Relaxed structures from a DFT study of perovskite SrTiO3; (110) film clamped to the lattice of SrMoO3

They can include metastable forms, forms that only their symmetry keeps from distorting, and reference structures, such as a clean host or a free molecule. Many lattices were held, and may come from another functional. Learned potentials proposed many of the starting structures, and made any amorphous part.

A crystal, started in the perovskite structure (12 O, 4 Sr and 4 Ti atoms), loosely relaxed in PBEsol while clamped as a (110) film:
20
Lattice="3.9122 -0.0576 -3.9476 3.9122 -0.0576 3.9546 0.0779 -7.787 -0.0071" pbc="T T T"
Sr 3.963 -7.827 -3.908
Sr 3.925 -3.926 -3.9
O 4.002 -6.006 -2.088
Ti 5.885 -5.892 -1.912
Ti 1.981 -5.839 -1.909
O 2.143 -3.922 -1.906
Ti 5.854 -2.003 -1.902
Ti 1.934 -1.941 -1.912
O 3.962 -1.895 -1.937
Sr 3.964 -7.82 0.048
O 2.114 -5.984 -0.048
O 5.873 -5.808 -0.045
Sr 3.924 -3.934 0.047
O 5.987 -2.148 -0.041
O 1.922 -1.857 -0.045
O 5.874 -7.871 1.813
O 1.923 -3.92 1.813
O 3.963 -2.112 1.867
O 2.182 -7.815 2.042
O 4.001 -5.788 2.01

A crystal, started in the perovskite structure (12 O, 4 Sr and 4 Ti atoms), relaxed in PBEsol while clamped as a (110) film:
20
Lattice="3.9029 -0.0463 -3.9506 3.9029 -0.0463 3.9516 0.0964 -7.8095 -0.001" pbc="T T T"
O 3.971 -6.107 -1.976
Ti 5.851 -5.891 -2.02
O 2.164 -3.963 -1.966
Ti 5.807 -1.982 -2.019
O 5.735 -4.007 -1.889
O 3.921 -1.87 -1.877
Sr 7.839 -7.869 -0.025
Sr 3.929 -7.828 -0.025
Sr 7.784 -3.97 -0.024
Sr 3.888 -3.918 -0.025
O 5.874 -5.995 0.052
O 2.065 -5.877 0.052
O 1.923 -2.044 0.052
O 5.92 -2.019 0.053
Ti 5.855 -5.887 1.931
Ti 5.803 -1.987 1.931
O 3.923 -2.202 1.975
O 2.116 -0.058 1.985
O 3.969 -5.775 2.074
O 5.687 -0.102 2.062

A crystal, started in the perovskite structure (12 O, 4 Sr and 4 Ti atoms), relaxed in r2SCAN+rVV10 while clamped as a (110) film:
20
Lattice="3.91 -0.0488 -3.9602 3.91 -0.0488 3.9619 0.1021 -7.8245 -0.0017" pbc="T T T"
O 3.979 -6.079 -1.968
Ti 5.873 -5.912 -2.028
Ti 5.824 -1.996 -2.026
O 2.128 -3.968 -1.944
O 5.779 -4.015 -1.923
O 3.926 -1.907 -1.897
Sr 3.952 -7.854 -0.025
Sr 7.868 -7.899 -0.023
Sr 7.811 -3.99 -0.023
Sr 3.907 -3.938 -0.023
O 5.896 -5.976 0.055
O 2.053 -5.911 0.054
O 1.935 -2.015 0.055
O 5.912 -2.047 0.056
Ti 5.875 -5.908 1.934
Ti 5.822 -2 1.934
O 3.928 -2.167 1.994
O 2.077 -0.056 2.018
O 5.728 -0.103 2.039
O 3.977 -5.82 2.063

A crystal, started in the perovskite structure (12 O, 4 Sr and 4 Ti atoms), relaxed in LDA while clamped as a (110) film:
20
Lattice="3.8641 -0.0544 -3.9123 3.8641 -0.0544 3.9258 0.11 -7.7293 -0.0134" pbc="T T T"
O 3.909 -6.01 -2.015
O 5.67 -3.961 -2.007
O 2.081 -3.909 -1.814
O 3.852 -1.87 -1.805
O 5.89 -0.098 -1.801
Sr 3.954 -7.774 -0.032
O 2.084 -5.938 0.042
O 5.74 -5.789 0.049
Sr 3.905 -3.916 -0.026
O 1.821 -1.87 0.049
O 5.893 -2.128 0.056
Ti 5.86 -5.869 1.916
Ti 2 -5.819 1.909
O 3.854 -2.146 1.911
Ti 5.809 -2.009 1.923
Ti 1.94 -1.95 1.916
O 5.615 -0.096 1.919
O 3.907 -5.735 2.107
Sr 3.96 -7.78 3.887
Sr 3.899 -3.909 3.894
